Relaxed structures: P63/mmc Mg(10-11) on Fm-3m TiN(100)

4 cells of Mg(10-11) on 8 of TiN(100), with [11-2-3] along [011]; the film is strained by −0.9% and −2.5% in the plane and +1.2% along its normal. The learned potential PET-MAD placed the film on the substrate, for up to three pairs of terminations. DFT then relaxed up to 6 Å on each side of the interface, with the rest of the substrate held and the rest of the film rigid, and the same atoms of each slab alone.

The interface (Mg40N48Ti48), relaxed in r2SCAN+rVV10:
136
Lattice="-5.9858 0 0 -2.9929 -11.9716 0 0 0 35.84" pbc="T T F"
N -5.984 -8.979 6.51
N -2.991 -8.979 6.51
N -5.984 -5.986 6.51
N -2.991 -5.986 6.51
N -5.984 -2.993 6.51
N -2.991 -2.993 6.51
N -5.984 0 6.51
N -2.991 0 6.51
Ti -7.482 -10.478 6.692
Ti -4.489 -10.478 6.692
Ti -7.482 -7.485 6.692
Ti -4.489 -7.485 6.692
Ti -4.489 -4.492 6.692
Ti -1.496 -4.492 6.692
Ti -4.489 -1.499 6.692
Ti -1.496 -1.499 6.692
N -7.482 -10.477 8.673
N -4.49 -10.477 8.673
Ti -5.988 -8.981 8.693
Ti -2.995 -8.981 8.693
N -7.482 -7.484 8.673
N -4.49 -7.484 8.673
Ti -5.988 -5.988 8.693
Ti -2.995 -5.988 8.693
N -4.49 -4.491 8.673
N -1.497 -4.491 8.673
Ti -5.988 -2.995 8.693
Ti -2.995 -2.995 8.693
N -4.49 -1.498 8.673
N -1.497 -1.498 8.673
Ti -2.995 -0.002 8.693
Ti -0.002 -0.002 8.693
Ti -7.485 -10.475 10.773
Ti -4.492 -10.475 10.773
N -5.986 -8.98 10.803
N -2.993 -8.98 10.803
Ti -7.485 -7.482 10.773
Ti -4.492 -7.482 10.773
N -5.986 -5.987 10.803
N -2.993 -5.987 10.803
Ti -4.492 -4.49 10.773
Ti -1.499 -4.49 10.773
N -5.986 -2.994 10.803
N -2.993 -2.994 10.803
Ti -4.492 -1.497 10.773
Ti -1.499 -1.497 10.773
N -2.993 -0.001 10.803
N -0.001 -0.001 10.803
N -7.485 -10.477 12.882
N -4.492 -10.478 12.881
Ti -5.988 -8.981 12.919
Ti -2.994 -8.98 12.919
N -7.482 -7.484 12.881
N -4.49 -7.483 12.882
Ti -5.986 -5.987 12.92
Ti -2.992 -5.985 12.922
N -4.49 -4.491 12.884
N -1.497 -4.49 12.882
Ti -5.988 -2.996 12.923
Ti -2.994 -2.994 12.925
N -4.492 -1.498 12.885
N -1.5 -1.498 12.883
Ti -2.997 -0.003 12.921
Ti -0.004 -0.003 12.921
Ti -7.492 -10.478 15.011
Ti -4.499 -10.479 15.014
N -5.989 -8.98 15.007
N -2.996 -8.981 15.007
Ti -7.478 -7.484 15.012
Ti -4.485 -7.484 15.013
N -5.982 -5.987 15.01
N -2.989 -5.988 15.011
Ti -4.485 -4.49 15.015
Ti -1.492 -4.49 15.015
N -5.988 -2.994 15.016
N -2.994 -2.995 15.014
Ti -4.498 -1.498 15.015
Ti -1.505 -1.499 15.016
N -3.001 -0.003 15.01
N -0.009 -0.003 15.014
Ti -5.994 -8.986 17.033
Ti -2.991 -8.979 17.03
Ti -5.961 -5.991 17.035
Ti -2.971 -5.984 17.034
Ti -5.982 -2.995 17.04
Ti -3 -2.994 17.039
Ti -3.028 -0.006 17.037
Ti -0.021 -0.001 17.039
N -4.506 -10.482 17.14
N -7.471 -7.481 17.143
N -7.502 -10.477 17.157
N -4.478 -7.486 17.152
N -4.48 -4.492 17.176
N -1.486 -4.493 17.151
N -4.504 -1.498 17.177
N -1.507 -1.502 17.151
Mg -4.664 -10.535 19.306
Mg -7.329 -7.457 19.349
Mg -4.328 -7.521 19.336
Mg -1.591 -1.546 19.346
Mg -7.648 -10.393 19.393
Mg -4.403 -4.479 19.404
Mg -1.424 -4.502 19.35
Mg -4.559 -1.437 19.418
Mg -0.454 -0.117 21.71
Mg -5.613 -6.206 21.753
Mg -6.034 -3.187 21.754
Mg -4.551 -9.137 21.889
Mg -2.599 -5.738 21.9
Mg -6.448 -11.585 21.985
Mg -3.009 -2.64 21.974
Mg -7.548 -8.667 22.139
Mg -2.882 -10.508 24.212
Mg -3.631 -7.515 24.212
Mg -4.379 -4.522 24.212
Mg -5.127 -1.53 24.212
Mg -5.875 -9.698 24.601
Mg -6.623 -6.705 24.601
Mg -1.386 -3.712 24.601
Mg -2.134 -0.72 24.601
Mg -7.25 -11.676 26.658
Mg -7.998 -8.684 26.658
Mg -2.76 -5.691 26.658
Mg -3.508 -2.698 26.658
Mg -4.267 -10.857 27.055
Mg -5.016 -7.864 27.055
Mg -5.764 -4.871 27.055
Mg -0.526 -1.878 27.055
Mg -6.38 -9.855 29.15
Mg -7.129 -6.862 29.15
Mg -1.891 -3.87 29.15
Mg -2.639 -0.877 29.15
Mg -3.381 -9.004 29.476
Mg -4.129 -6.011 29.476
Mg -4.877 -3.018 29.476
Mg -5.625 -0.025 29.476

The strained slab of P63/mmc Mg(10-11) alone (Mg40), relaxed in r2SCAN+rVV10:
40
Lattice="-5.9858 0 0 -2.9929 -11.9716 0 0 0 24" pbc="T T F"
Mg -5.355 -11.258 6.867
Mg -6.103 -8.266 6.868
Mg -6.851 -5.273 6.867
Mg -1.615 -2.28 6.868
Mg -8.344 -10.396 7.201
Mg -3.107 -7.404 7.199
Mg -3.854 -4.411 7.199
Mg -4.605 -1.418 7.195
Mg -4.47 -9.394 9.321
Mg -5.218 -6.401 9.321
Mg -5.965 -3.409 9.32
Mg -0.727 -0.416 9.322
Mg -6.729 -11.565 9.709
Mg -7.478 -8.571 9.707
Mg -2.241 -5.577 9.708
Mg -2.989 -2.584 9.707
Mg -2.876 -10.553 11.807
Mg -3.624 -7.56 11.807
Mg -4.372 -4.568 11.807
Mg -5.121 -1.575 11.807
Mg -5.869 -9.743 12.197
Mg -6.617 -6.75 12.197
Mg -1.379 -3.758 12.197
Mg -2.127 -0.765 12.197
Mg -7.243 -11.721 14.254
Mg -7.991 -8.729 14.254
Mg -2.754 -5.736 14.254
Mg -3.502 -2.743 14.254
Mg -4.261 -10.902 14.651
Mg -5.009 -7.909 14.651
Mg -5.758 -4.916 14.651
Mg -0.52 -1.923 14.651
Mg -6.374 -9.9 16.745
Mg -7.122 -6.908 16.745
Mg -1.885 -3.915 16.745
Mg -2.633 -0.922 16.745
Mg -3.374 -9.049 17.072
Mg -4.123 -6.056 17.072
Mg -4.871 -3.063 17.072
Mg -5.619 -0.07 17.072
